Relaxed structures from a DFT study of an adlayer of OH on Mo/Si-terminated tetragonal MoSi2(110)

They can include metastable forms and reference structures, such as a clean host or a free molecule. Learned potentials proposed many of the starting structures, and made any amorphous part.

A slab (HMo28OSi56), relaxed in rev-vdW-DF2 with the first 42 atoms held:
86
Lattice="12.0174 0 0 -6.0044 10.4182 0 0 0 22.5" pbc="T T F"
Si 10.746 0.245 6
Mo 8.155 0.744 6
Si 5.564 1.243 6
Si 3.021 1.733 6
Mo 0.43 2.232 6
Si 9.857 2.732 6
Si 7.314 3.222 6
Mo 4.723 3.721 6
Si 2.132 4.22 6
Si -0.411 4.71 6
Mo -3.002 5.209 6
Si 6.424 5.708 6
Si 3.881 6.198 6
Mo 1.29 6.697 6
Si -1.301 7.197 6
Si -3.844 7.686 6
Mo 5.583 8.186 6
Si 2.992 8.685 6
Si 0.449 9.175 6
Mo -2.142 9.674 6
Si -4.733 10.173 6
Mo 0 0 8.274
Si 9.426 0.499 8.274
Si 6.884 0.989 8.274
Mo 4.293 1.488 8.274
Si 1.702 1.988 8.274
Si -0.841 2.477 8.274
Mo 8.585 2.977 8.274
Si 5.994 3.476 8.274
Si 3.451 3.966 8.274
Mo 0.86 4.465 8.274
Si -1.731 4.964 8.274
Si 7.744 5.454 8.274
Mo 5.153 5.953 8.274
Si 2.562 6.452 8.274
Si 0.019 6.942 8.274
Mo -2.572 7.441 8.274
Si 6.854 7.941 8.274
Si 4.312 8.431 8.274
Mo 1.721 8.93 8.274
Si -0.871 9.429 8.274
Si -3.413 9.919 8.274
Mo 8.158 0.748 10.524
Mo 0.43 2.231 10.514
Mo 4.72 3.721 10.512
Mo -3.004 5.212 10.519
Mo 1.284 6.693 10.505
Mo -2.129 9.682 10.509
Si 10.747 0.239 10.58
Si 5.568 1.25 10.566
Si 3.019 1.733 10.57
Si 9.855 2.733 10.573
Si 7.316 3.224 10.564
Si 2.128 4.218 10.562
Si -0.42 4.706 10.564
Si 6.42 5.707 10.597
Si 3.889 6.194 10.585
Si -1.291 7.199 10.559
Si -3.835 7.689 10.554
Mo 5.58 8.179 10.553
Si 2.99 8.676 10.561
Si 0.45 9.178 10.562
Si -4.729 10.178 10.562
Mo 4.305 1.513 12.718
Mo 8.574 2.988 12.727
Mo 0.841 4.455 12.708
Mo -2.548 7.467 12.701
Mo 1.723 8.919 12.704
Mo -5.987 10.41 12.723
Si 6.902 0.976 12.82
Si 1.678 2.002 12.828
Si -0.813 2.46 12.817
Si 5.975 3.524 12.792
Si 3.448 3.969 12.808
Si -1.775 4.993 12.836
Mo 5.126 5.94 12.782
Si 2.498 6.439 12.773
Si 0.044 6.928 12.829
Si 6.945 7.992 12.781
Si -0.886 9.448 12.83
Si -3.363 9.934 12.814
Si 9.401 0.521 12.857
Si 7.776 5.478 12.852
Si 4.27 8.557 12.958
O 4.563 7.537 14.402
H 5.341 7.865 14.903

A slab (HMo28OSi56), relaxed in rev-vdW-DF2 with the first 42 atoms held:
86
Lattice="12.0174 0 0 -6.0044 10.4182 0 0 0 22.5" pbc="T T F"
Si 10.746 0.245 6
Mo 8.155 0.744 6
Si 5.564 1.243 6
Si 3.021 1.733 6
Mo 0.43 2.232 6
Si 9.857 2.732 6
Si 7.314 3.222 6
Mo 4.723 3.721 6
Si 2.132 4.22 6
Si -0.411 4.71 6
Mo -3.002 5.209 6
Si 6.424 5.708 6
Si 3.881 6.198 6
Mo 1.29 6.697 6
Si -1.301 7.197 6
Si -3.844 7.686 6
Mo 5.583 8.186 6
Si 2.992 8.685 6
Si 0.449 9.175 6
Mo -2.142 9.674 6
Si -4.733 10.173 6
Mo 0 0 8.274
Si 9.426 0.499 8.274
Si 6.884 0.989 8.274
Mo 4.293 1.488 8.274
Si 1.702 1.988 8.274
Si -0.841 2.477 8.274
Mo 8.585 2.977 8.274
Si 5.994 3.476 8.274
Si 3.451 3.966 8.274
Mo 0.86 4.465 8.274
Si -1.731 4.964 8.274
Si 7.744 5.454 8.274
Mo 5.153 5.953 8.274
Si 2.562 6.452 8.274
Si 0.019 6.942 8.274
Mo -2.572 7.441 8.274
Si 6.854 7.941 8.274
Si 4.312 8.431 8.274
Mo 1.721 8.93 8.274
Si -0.871 9.429 8.274
Si -3.413 9.919 8.274
Mo 8.158 0.749 10.546
Mo 0.437 2.237 10.505
Mo 4.726 3.717 10.521
Mo -2.999 5.208 10.513
Mo 1.291 6.699 10.513
Mo 5.578 8.184 10.526
Mo -2.156 9.667 10.512
Si 10.744 0.256 10.566
Si 5.556 1.241 10.555
Si 3.013 1.731 10.56
Si 9.847 2.734 10.586
Si 7.32 3.221 10.596
Si 2.142 4.224 10.562
Si -0.408 4.713 10.562
Si 6.422 5.707 10.563
Si 3.883 6.197 10.574
Si -1.3 7.196 10.571
Si -3.849 7.68 10.566
Si 2.99 8.691 10.577
Si 0.442 9.171 10.559
Si -4.738 10.172 10.565
Mo 12.002 0.016 12.709
Mo 4.272 1.465 12.704
Mo 0.884 4.478 12.705
Mo 5.168 5.944 12.727
Mo -2.587 7.418 12.718
Mo 1.694 8.93 12.715
Si 6.804 0.942 12.778
Si 1.684 2 12.826
Si -0.769 2.506 12.766
Mo 8.606 2.99 12.784
Si 3.495 3.941 12.837
Si -1.732 4.96 12.816
Si 7.76 5.405 12.787
Si 2.532 6.469 12.818
Si 0.037 6.92 12.825
Si 6.836 7.963 12.821
Si -0.919 9.414 12.816
Si -3.402 9.9 12.835
Si 5.959 3.452 12.851
Si 4.33 8.404 12.858
Si 9.441 0.353 12.974
O 9.06 1.346 14.415
H 9.884 1.59 14.891

A slab (HMo28OSi56), relaxed in rev-vdW-DF2 with the first 42 atoms held:
86
Lattice="12.0174 0 0 -6.0044 10.4182 0 0 0 22.5" pbc="T T F"
Si 10.746 0.245 6
Mo 8.155 0.744 6
Si 5.564 1.243 6
Si 3.021 1.733 6
Mo 0.43 2.232 6
Si 9.857 2.732 6
Si 7.314 3.222 6
Mo 4.723 3.721 6
Si 2.132 4.22 6
Si -0.411 4.71 6
Mo -3.002 5.209 6
Si 6.424 5.708 6
Si 3.881 6.198 6
Mo 1.29 6.697 6
Si -1.301 7.197 6
Si -3.844 7.686 6
Mo 5.583 8.186 6
Si 2.992 8.685 6
Si 0.449 9.175 6
Mo -2.142 9.674 6
Si -4.733 10.173 6
Mo 0 0 8.274
Si 9.426 0.499 8.274
Si 6.884 0.989 8.274
Mo 4.293 1.488 8.274
Si 1.702 1.988 8.274
Si -0.841 2.477 8.274
Mo 8.585 2.977 8.274
Si 5.994 3.476 8.274
Si 3.451 3.966 8.274
Mo 0.86 4.465 8.274
Si -1.731 4.964 8.274
Si 7.744 5.454 8.274
Mo 5.153 5.953 8.274
Si 2.562 6.452 8.274
Si 0.019 6.942 8.274
Mo -2.572 7.441 8.274
Si 6.854 7.941 8.274
Si 4.312 8.431 8.274
Mo 1.721 8.93 8.274
Si -0.871 9.429 8.274
Si -3.413 9.919 8.274
Mo 8.154 0.742 10.516
Mo 0.43 2.233 10.513
Mo 4.722 3.724 10.516
Mo -2.996 5.23 10.529
Mo 1.288 6.699 10.526
Mo 5.586 8.184 10.527
Mo -2.147 9.653 10.529
Si 10.744 0.245 10.568
Si 5.564 1.247 10.563
Si 3.02 1.738 10.562
Si 9.856 2.728 10.562
Si 7.313 3.219 10.563
Si 2.133 4.221 10.568
Si -0.41 4.708 10.557
Si 6.421 5.708 10.558
Si 3.878 6.198 10.576
Si -1.306 7.198 10.584
Si -3.832 7.685 10.601
Si 2.995 8.685 10.575
Si 0.452 9.177 10.556
Si -4.734 10.175 10.558
Mo 0.007 0.002 12.71
Mo 4.285 1.476 12.707
Mo 8.591 2.99 12.707
Mo 0.85 4.466 12.711
Mo 5.161 5.942 12.716
Mo 1.709 8.941 12.716
Si 9.403 0.498 12.828
Si 6.914 0.998 12.835
Si 1.677 1.999 12.831
Si -0.818 2.468 12.829
Si 5.964 3.468 12.834
Si 3.473 3.967 12.827
Si -1.732 4.899 12.801
Si 7.727 5.399 12.792
Si 0.067 6.937 12.812
Si 6.801 7.948 12.82
Si -0.851 9.492 12.789
Si -3.414 9.98 12.803
Si 2.532 6.459 12.864
Mo -2.578 7.444 12.941
Si 4.335 8.427 12.859
O -2.544 7.444 14.889
H -3.322 7.626 15.444

A slab (H3Mo28O3Si56), relaxed in rev-vdW-DF2 with the first 42 atoms held:
90
Lattice="12.0174 0 0 -6.0044 10.4182 0 0 0 22.5" pbc="T T F"
Si 10.746 0.245 6
Mo 8.155 0.744 6
Si 5.564 1.243 6
Si 3.021 1.733 6
Mo 0.43 2.232 6
Si 9.857 2.732 6
Si 7.314 3.222 6
Mo 4.723 3.721 6
Si 2.132 4.22 6
Si -0.411 4.71 6
Mo -3.002 5.209 6
Si 6.424 5.708 6
Si 3.881 6.198 6
Mo 1.29 6.697 6
Si -1.301 7.197 6
Si -3.844 7.686 6
Mo 5.583 8.186 6
Si 2.992 8.685 6
Si 0.449 9.175 6
Mo -2.142 9.674 6
Si -4.733 10.173 6
Mo 0 0 8.274
Si 9.426 0.499 8.274
Si 6.884 0.989 8.274
Mo 4.293 1.488 8.274
Si 1.702 1.988 8.274
Si -0.841 2.477 8.274
Mo 8.585 2.977 8.274
Si 5.994 3.476 8.274
Si 3.451 3.966 8.274
Mo 0.86 4.465 8.274
Si -1.731 4.964 8.274
Si 7.744 5.454 8.274
Mo 5.153 5.953 8.274
Si 2.562 6.452 8.274
Si 0.019 6.942 8.274
Mo -2.572 7.441 8.274
Si 6.854 7.941 8.274
Si 4.312 8.431 8.274
Mo 1.721 8.93 8.274
Si -0.871 9.429 8.274
Si -3.413 9.919 8.274
Mo 8.152 0.747 10.527
Mo 0.418 2.214 10.509
Mo 4.72 3.716 10.541
Mo -2.99 5.214 10.51
Mo 1.294 6.699 10.513
Si -3.826 7.682 10.533
Si 2.977 8.685 10.548
Mo -2.138 9.674 10.507
Si 10.744 0.248 10.592
Si 5.559 1.248 10.598
Si 3.034 1.731 10.568
Si 9.859 2.734 10.562
Si 7.317 3.225 10.555
Si 2.138 4.212 10.56
Si -0.411 4.711 10.557
Si 6.427 5.706 10.576
Si 3.893 6.189 10.583
Si -1.283 7.196 10.556
Mo 5.577 8.211 10.56
Si 0.442 9.18 10.563
Si -4.732 10.176 10.578
Si 1.66 2.013 12.719
Mo 8.59 2.993 12.706
Mo 0.865 4.448 12.691
Mo 5.177 5.967 12.741
Mo -2.54 7.457 12.691
Si 6.971 7.915 12.714
Mo 1.703 8.933 12.706
Si 9.364 0.518 12.817
Mo 4.253 1.478 12.77
Si -0.837 2.497 12.818
Si 6.051 3.545 12.778
Si -1.745 4.976 12.847
Si 7.793 5.474 12.841
Si 2.513 6.45 12.799
Si 0.04 6.932 12.826
Si -0.896 9.466 12.832
Si -3.363 9.914 12.8
Mo 0.008 0.013 12.867
Si 6.887 1.016 12.868
Si 4.198 8.419 12.88
Si 3.437 4.093 13.005
O 4.628 7.756 14.423
O 3.798 3.108 14.453
H 2.98 2.858 14.936
H 5.262 8.376 14.884
O 5.977 10.063 14.868
H 11.474 0.285 15.397

A slab (H3Mo28O3Si56), relaxed in rev-vdW-DF2 with the first 42 atoms held:
90
Lattice="12.0174 0 0 -6.0044 10.4182 0 0 0 22.5" pbc="T T F"
Si 10.746 0.245 6
Mo 8.155 0.744 6
Si 5.564 1.243 6
Si 3.021 1.733 6
Mo 0.43 2.232 6
Si 9.857 2.732 6
Si 7.314 3.222 6
Mo 4.723 3.721 6
Si 2.132 4.22 6
Si -0.411 4.71 6
Mo -3.002 5.209 6
Si 6.424 5.708 6
Si 3.881 6.198 6
Mo 1.29 6.697 6
Si -1.301 7.197 6
Si -3.844 7.686 6
Mo 5.583 8.186 6
Si 2.992 8.685 6
Si 0.449 9.175 6
Mo -2.142 9.674 6
Si -4.733 10.173 6
Mo 0 0 8.274
Si 9.426 0.499 8.274
Si 6.884 0.989 8.274
Mo 4.293 1.488 8.274
Si 1.702 1.988 8.274
Si -0.841 2.477 8.274
Mo 8.585 2.977 8.274
Si 5.994 3.476 8.274
Si 3.451 3.966 8.274
Mo 0.86 4.465 8.274
Si -1.731 4.964 8.274
Si 7.744 5.454 8.274
Mo 5.153 5.953 8.274
Si 2.562 6.452 8.274
Si 0.019 6.942 8.274
Mo -2.572 7.441 8.274
Si 6.854 7.941 8.274
Si 4.312 8.431 8.274
Mo 1.721 8.93 8.274
Si -0.871 9.429 8.274
Si -3.413 9.919 8.274
Mo 8.162 0.744 10.522
Mo 0.426 2.233 10.52
Mo 4.717 3.718 10.507
Mo 9.008 5.215 10.502
Mo 5.585 8.177 10.493
Mo -2.137 9.682 10.545
Si -4.737 10.177 10.547
Si 10.733 0.237 10.554
Si 5.546 1.247 10.571
Si 3.019 1.736 10.589
Si 9.862 2.731 10.569
Si 7.311 3.226 10.551
Si 2.126 4.219 10.571
Si -0.416 4.709 10.562
Si 6.432 5.7 10.555
Si 3.881 6.199 10.552
Mo 1.295 6.698 10.553
Si -1.306 7.21 10.559
Si -3.851 7.688 10.558
Si 2.972 8.687 10.6
Si 0.459 9.184 10.612
Si 6.895 1.021 12.703
Mo 8.577 2.984 12.698
Mo 0.845 4.468 12.723
Mo 5.159 5.925 12.69
Mo -2.588 7.451 12.707
Si 4.381 8.387 12.734
Mo 5.989 10.4 12.684
Mo 4.301 1.507 12.777
Si 1.661 1.966 12.838
Si 5.982 3.475 12.802
Si 3.47 3.924 12.812
Si -1.785 4.971 12.799
Si 7.769 5.449 12.821
Si -0.04 6.912 12.775
Si 6.823 7.934 12.823
Mo 1.759 8.928 12.816
Si -3.482 9.882 12.779
Si -0.806 2.466 12.857
Si 2.622 6.326 12.95
Si 9.505 0.633 13.002
Si -0.835 9.321 13.035
O 2.313 7.299 14.422
O 2.785 10.271 14.437
O -1.255 10.32 14.47
H 5.569 0.168 14.939
H 1.539 6.948 14.912
H 3.428 9.677 14.885

A slab (H3Mo28O3Si56), relaxed in rev-vdW-DF2 with the first 42 atoms held:
90
Lattice="12.0174 0 0 -6.0044 10.4182 0 0 0 22.5" pbc="T T F"
Si 10.746 0.245 6
Mo 8.155 0.744 6
Si 5.564 1.243 6
Si 3.021 1.733 6
Mo 0.43 2.232 6
Si 9.857 2.732 6
Si 7.314 3.222 6
Mo 4.723 3.721 6
Si 2.132 4.22 6
Si -0.411 4.71 6
Mo -3.002 5.209 6
Si 6.424 5.708 6
Si 3.881 6.198 6
Mo 1.29 6.697 6
Si -1.301 7.197 6
Si -3.844 7.686 6
Mo 5.583 8.186 6
Si 2.992 8.685 6
Si 0.449 9.175 6
Mo -2.142 9.674 6
Si -4.733 10.173 6
Mo 0 0 8.274
Si 9.426 0.499 8.274
Si 6.884 0.989 8.274
Mo 4.293 1.488 8.274
Si 1.702 1.988 8.274
Si -0.841 2.477 8.274
Mo 8.585 2.977 8.274
Si 5.994 3.476 8.274
Si 3.451 3.966 8.274
Mo 0.86 4.465 8.274
Si -1.731 4.964 8.274
Si 7.744 5.454 8.274
Mo 5.153 5.953 8.274
Si 2.562 6.452 8.274
Si 0.019 6.942 8.274
Mo -2.572 7.441 8.274
Si 6.854 7.941 8.274
Si 4.312 8.431 8.274
Mo 1.721 8.93 8.274
Si -0.871 9.429 8.274
Si -3.413 9.919 8.274
Mo 0.436 2.224 10.506
Mo 4.726 3.72 10.515
Mo -3.002 5.21 10.514
Mo 1.289 6.692 10.503
Si -3.822 7.681 10.521
Mo -2.145 9.677 10.506
Si 10.748 0.255 10.605
Mo 8.158 0.745 10.553
Si 5.564 1.248 10.558
Si 3.02 1.738 10.553
Si 9.842 2.736 10.577
Si 7.322 3.219 10.591
Si 2.14 4.219 10.553
Si -0.416 4.709 10.557
Si 6.422 5.698 10.584
Si 3.89 6.191 10.585
Si -1.287 7.195 10.561
Mo 5.573 8.197 10.577
Si 2.971 8.686 10.553
Si 0.436 9.172 10.553
Si -4.73 10.182 10.577
Mo 4.287 1.5 12.701
Si -0.794 2.497 12.737
Mo 0.864 4.451 12.693
Mo -2.561 7.438 12.697
Si 6.98 7.885 12.68
Mo 1.668 8.913 12.701
Mo 0.023 0.012 12.823
Si 6.815 0.931 12.804
Si 1.7 2.015 12.8
Mo 8.612 2.99 12.782
Si 5.971 3.493 12.825
Si 3.474 3.963 12.827
Si -1.744 4.973 12.84
Si 7.782 5.418 12.839
Mo 5.156 5.955 12.772
Si 2.497 6.443 12.781
Si 0.034 6.901 12.825
Si -0.926 9.44 12.833
Si -3.368 9.937 12.809
Si 4.17 8.457 12.889
Si 9.381 0.409 12.993
O 4.667 7.714 14.378
O 9.093 1.322 14.486
H 5.276 8.37 14.844
O 5.869 10.025 14.858
H 9.933 1.46 14.977
H -5.318 10.158 15.346

A slab (H3Mo28O3Si56), relaxed in rev-vdW-DF2 with the first 42 atoms held:
90
Lattice="12.0174 0 0 -6.0044 10.4182 0 0 0 22.5" pbc="T T F"
Si 10.746 0.245 6
Mo 8.155 0.744 6
Si 5.564 1.243 6
Si 3.021 1.733 6
Mo 0.43 2.232 6
Si 9.857 2.732 6
Si 7.314 3.222 6
Mo 4.723 3.721 6
Si 2.132 4.22 6
Si -0.411 4.71 6
Mo -3.002 5.209 6
Si 6.424 5.708 6
Si 3.881 6.198 6
Mo 1.29 6.697 6
Si -1.301 7.197 6
Si -3.844 7.686 6
Mo 5.583 8.186 6
Si 2.992 8.685 6
Si 0.449 9.175 6
Mo -2.142 9.674 6
Si -4.733 10.173 6
Mo 0 0 8.274
Si 9.426 0.499 8.274
Si 6.884 0.989 8.274
Mo 4.293 1.488 8.274
Si 1.702 1.988 8.274
Si -0.841 2.477 8.274
Mo 8.585 2.977 8.274
Si 5.994 3.476 8.274
Si 3.451 3.966 8.274
Mo 0.86 4.465 8.274
Si -1.731 4.964 8.274
Si 7.744 5.454 8.274
Mo 5.153 5.953 8.274
Si 2.562 6.452 8.274
Si 0.019 6.942 8.274
Mo -2.572 7.441 8.274
Si 6.854 7.941 8.274
Si 4.312 8.431 8.274
Mo 1.721 8.93 8.274
Si -0.871 9.429 8.274
Si -3.413 9.919 8.274
Mo 8.142 0.738 10.514
Mo 0.421 2.234 10.537
Si 9.846 2.725 10.548
Si 7.3 3.228 10.55
Mo 4.728 3.73 10.53
Mo -3 5.208 10.495
Mo 1.291 6.692 10.534
Mo 5.597 8.185 10.511
Mo -2.143 9.674 10.528
Si 10.738 0.238 10.561
Si 5.558 1.243 10.572
Si 3.014 1.733 10.559
Si 2.104 4.223 10.571
Si -0.401 4.708 10.593
Si 6.421 5.71 10.576
Si 3.896 6.202 10.567
Si -1.292 7.192 10.556
Si -3.838 7.694 10.562
Si 2.997 8.691 10.555
Si 0.447 9.165 10.576
Si -4.732 10.184 10.578
Mo 11.994 0.003 12.714
Mo 4.256 1.499 12.71
Mo 8.536 2.982 12.685
Si 3.413 3.96 12.693
Si 7.812 5.479 12.749
Mo -2.536 7.426 12.701
Mo 1.745 8.904 12.713
Si 9.393 0.523 12.812
Si -0.928 2.449 12.789
Mo 0.853 4.455 12.815
Si -1.777 4.93 12.759
Mo 5.184 5.981 12.776
Si 2.619 6.463 12.766
Si 6.857 7.954 12.829
Si 4.343 8.398 12.786
Si -0.879 9.444 12.846
Si -3.411 9.887 12.848
Si 6.89 0.948 12.851
Si 1.698 1.909 12.973
Si 5.998 3.318 12.984
Si 0.014 7.006 12.971
O 5.621 4.358 14.404
O 1.341 2.798 14.482
O 0.381 6.091 14.467
H 2.173 3.067 14.93
H 6.451 4.596 14.871
H -0.443 5.83 14.933

A slab (H7Mo28O7Si56), relaxed in rev-vdW-DF2 with the first 42 atoms held:
98
Lattice="12.0174 0 0 -6.0044 10.4182 0 0 0 22.5" pbc="T T F"
Si 10.746 0.245 6
Mo 8.155 0.744 6
Si 5.564 1.243 6
Si 3.021 1.733 6
Mo 0.43 2.232 6
Si 9.857 2.732 6
Si 7.314 3.222 6
Mo 4.723 3.721 6
Si 2.132 4.22 6
Si -0.411 4.71 6
Mo -3.002 5.209 6
Si 6.424 5.708 6
Si 3.881 6.198 6
Mo 1.29 6.697 6
Si -1.301 7.197 6
Si -3.844 7.686 6
Mo 5.583 8.186 6
Si 2.992 8.685 6
Si 0.449 9.175 6
Mo -2.142 9.674 6
Si -4.733 10.173 6
Mo 0 0 8.274
Si 9.426 0.499 8.274
Si 6.884 0.989 8.274
Mo 4.293 1.488 8.274
Si 1.702 1.988 8.274
Si -0.841 2.477 8.274
Mo 8.585 2.977 8.274
Si 5.994 3.476 8.274
Si 3.451 3.966 8.274
Mo 0.86 4.465 8.274
Si -1.731 4.964 8.274
Si 7.744 5.454 8.274
Mo 5.153 5.953 8.274
Si 2.562 6.452 8.274
Si 0.019 6.942 8.274
Mo -2.572 7.441 8.274
Si 6.854 7.941 8.274
Si 4.312 8.431 8.274
Mo 1.721 8.93 8.274
Si -0.871 9.429 8.274
Si -3.413 9.919 8.274
Mo 8.153 0.741 10.527
Si 3.051 1.746 10.524
Mo 4.743 3.736 10.481
Mo -3.002 5.212 10.527
Mo 1.288 6.674 10.505
Mo 5.592 8.168 10.532
Si 2.981 8.675 10.52
Mo -2.136 9.669 10.523
Si 10.755 0.243 10.573
Si 5.585 1.238 10.559
Mo 0.411 2.245 10.556
Si 9.83 2.735 10.561
Si 7.312 3.224 10.568
Si 2.152 4.213 10.611
Si -0.416 4.707 10.581
Si 6.429 5.717 10.569
Si 3.884 6.17 10.569
Si -1.305 7.195 10.573
Si -3.836 7.693 10.571
Si 0.438 9.171 10.567
Si -4.747 10.179 10.572
Si 9.41 0.43 12.737
Mo 4.331 1.479 12.678
Si 1.854 2.013 12.674
Si 5.892 3.509 12.743
Si 2.528 6.39 12.742
Mo -2.554 7.432 12.738
Si 4.25 8.482 12.688
Mo 1.721 8.892 12.681
Si -3.418 9.997 12.72
Mo 0.006 0.02 12.779
Mo 8.53 3.002 12.75
Mo 0.84 4.447 12.795
Si -1.753 4.957 12.842
Si 7.779 5.474 12.809
Si 0.05 6.907 12.774
Si -0.99 2.472 12.87
Mo 5.146 6.007 12.857
Si 6.937 7.944 12.949
Si 6.838 0.907 13.025
Si -0.805 9.471 13.025
Si 3.487 3.924 13.31
O -0.491 1.74 14.369
O 7.432 1.779 14.461
O -1.446 8.655 14.471
O 6.563 8.744 14.462
H 0.151 2.372 14.816
O 5.157 6.226 14.838
O 0.805 4.03 14.885
H 8.053 1.255 15.009
O 3.441 3.877 14.998
H 5.888 8.234 14.97
H -2.061 9.209 14.998
H 2.484 3.949 15.286
H 4.657 5.509 15.287
H 0.171 4.578 15.38

A slab (H7Mo28O7Si56), relaxed in rev-vdW-DF2 with the first 42 atoms held:
98
Lattice="12.0174 0 0 -6.0044 10.4182 0 0 0 22.5" pbc="T T F"
Si 10.746 0.245 6
Mo 8.155 0.744 6
Si 5.564 1.243 6
Si 3.021 1.733 6
Mo 0.43 2.232 6
Si 9.857 2.732 6
Si 7.314 3.222 6
Mo 4.723 3.721 6
Si 2.132 4.22 6
Si -0.411 4.71 6
Mo -3.002 5.209 6
Si 6.424 5.708 6
Si 3.881 6.198 6
Mo 1.29 6.697 6
Si -1.301 7.197 6
Si -3.844 7.686 6
Mo 5.583 8.186 6
Si 2.992 8.685 6
Si 0.449 9.175 6
Mo -2.142 9.674 6
Si -4.733 10.173 6
Mo 0 0 8.274
Si 9.426 0.499 8.274
Si 6.884 0.989 8.274
Mo 4.293 1.488 8.274
Si 1.702 1.988 8.274
Si -0.841 2.477 8.274
Mo 8.585 2.977 8.274
Si 5.994 3.476 8.274
Si 3.451 3.966 8.274
Mo 0.86 4.465 8.274
Si -1.731 4.964 8.274
Si 7.744 5.454 8.274
Mo 5.153 5.953 8.274
Si 2.562 6.452 8.274
Si 0.019 6.942 8.274
Mo -2.572 7.441 8.274
Si 6.854 7.941 8.274
Si 4.312 8.431 8.274
Mo 1.721 8.93 8.274
Si -0.871 9.429 8.274
Si -3.413 9.919 8.274
Mo 8.17 0.734 10.503
Si 5.587 1.249 10.543
Si 3.058 1.735 10.534
Si 9.839 2.738 10.54
Mo 4.747 3.721 10.491
Mo 9.004 5.207 10.514
Mo 1.281 6.694 10.546
Mo 5.595 8.174 10.487
Si 2.963 8.675 10.511
Mo -2.141 9.673 10.541
Si 10.756 0.245 10.586
Mo 0.421 2.236 10.572
Si 7.302 3.22 10.556
Si 2.148 4.227 10.629
Si -0.424 4.702 10.573
Si 6.427 5.706 10.563
Si 3.87 6.174 10.57
Si -1.316 7.188 10.573
Si -3.832 7.694 10.564
Si 0.457 9.172 10.558
Si -4.74 10.165 10.599
Si 4.284 8.507 12.569
Mo 4.372 1.492 12.706
Si 1.905 2.132 12.68
Mo 8.564 2.972 12.704
Mo 5.098 6.014 12.748
Si -0.78 9.436 12.744
Si 9.367 0.49 12.826
Si 6.926 0.97 12.787
Si -0.967 2.419 12.846
Si 5.926 3.563 12.809
Mo 0.789 4.461 12.803
Si -1.788 4.996 12.802
Si 7.737 5.444 12.832
Si -0.061 6.929 12.793
Mo -2.608 7.442 12.76
Si 6.828 7.87 12.846
Mo 1.744 8.925 12.765
Mo 6.021 10.396 12.785
Si 2.518 6.27 12.888
Si -3.396 10.089 12.922
Si 3.573 3.937 13.423
O -0.406 1.732 14.341
O 2.307 7.295 14.316
O -3.005 9.095 14.348
O 6.473 8.613 14.42
H 3.227 7.293 14.742
H 0.17 2.427 14.804
O 4.854 6.641 14.827
H -3.866 8.874 14.803
O 0.76 4.032 14.9
H 5.808 7.977 14.867
O 3.424 3.916 15.094
H 2.452 3.963 15.331
H 0.216 4.649 15.419
H 4.766 5.869 15.42

A slab (H7Mo28O7Si56), relaxed in rev-vdW-DF2 with the first 42 atoms held:
98
Lattice="12.0174 0 0 -6.0044 10.4182 0 0 0 22.5" pbc="T T F"
Si 10.746 0.245 6
Mo 8.155 0.744 6
Si 5.564 1.243 6
Si 3.021 1.733 6
Mo 0.43 2.232 6
Si 9.857 2.732 6
Si 7.314 3.222 6
Mo 4.723 3.721 6
Si 2.132 4.22 6
Si -0.411 4.71 6
Mo -3.002 5.209 6
Si 6.424 5.708 6
Si 3.881 6.198 6
Mo 1.29 6.697 6
Si -1.301 7.197 6
Si -3.844 7.686 6
Mo 5.583 8.186 6
Si 2.992 8.685 6
Si 0.449 9.175 6
Mo -2.142 9.674 6
Si -4.733 10.173 6
Mo 0 0 8.274
Si 9.426 0.499 8.274
Si 6.884 0.989 8.274
Mo 4.293 1.488 8.274
Si 1.702 1.988 8.274
Si -0.841 2.477 8.274
Mo 8.585 2.977 8.274
Si 5.994 3.476 8.274
Si 3.451 3.966 8.274
Mo 0.86 4.465 8.274
Si -1.731 4.964 8.274
Si 7.744 5.454 8.274
Mo 5.153 5.953 8.274
Si 2.562 6.452 8.274
Si 0.019 6.942 8.274
Mo -2.572 7.441 8.274
Si 6.854 7.941 8.274
Si 4.312 8.431 8.274
Mo 1.721 8.93 8.274
Si -0.871 9.429 8.274
Si -3.413 9.919 8.274
Mo 8.154 0.743 10.536
Si 5.585 1.255 10.547
Si 3.052 1.745 10.527
Mo 4.741 3.733 10.476
Mo 9.008 5.209 10.515
Mo 1.282 6.683 10.541
Si -3.838 7.696 10.546
Mo 5.609 8.174 10.496
Si 2.961 8.674 10.521
Mo -2.134 9.675 10.515
Si 10.761 0.242 10.578
Mo 0.415 2.233 10.556
Si 9.834 2.737 10.56
Si 7.307 3.223 10.572
Si 2.146 4.219 10.629
Si -0.423 4.699 10.573
Si 6.432 5.712 10.562
Si 3.873 6.181 10.581
Si -1.306 7.189 10.553
Si 0.442 9.175 10.598
Si -4.729 10.174 10.592
Si 4.303 8.482 12.584
Mo 4.351 1.499 12.682
Si 1.869 2.049 12.668
Mo -2.592 7.439 12.697
Si 9.434 0.419 12.761
Mo 8.53 2.982 12.751
Si 5.881 3.559 12.761
Mo 0.79 4.426 12.796
Si -1.796 4.939 12.81
Si 7.732 5.447 12.813
Mo 5.116 6.019 12.774
Si -0.053 6.89 12.778
Mo 1.748 8.897 12.755
Si -3.358 9.941 12.807
Mo -5.981 10.407 12.78
Si 6.831 0.839 12.937
Si -0.989 2.414 12.875
Si 2.501 6.264 12.901
Si 6.909 7.899 12.927
Si -0.903 9.406 12.862
Si 3.508 3.927 13.383
O -0.443 1.715 14.37
O 7.398 1.734 14.377
O 2.294 7.253 14.353
O 6.491 8.699 14.419
H 0.154 2.396 14.823
O 4.869 6.55 14.821
H 3.21 7.261 14.772
H 8.001 1.197 14.935
O 0.764 4.003 14.898
H 5.817 8.134 14.895
O 3.414 3.896 15.061
H 2.447 3.948 15.32
H 0.21 4.62 15.406
H 4.688 5.752 15.359
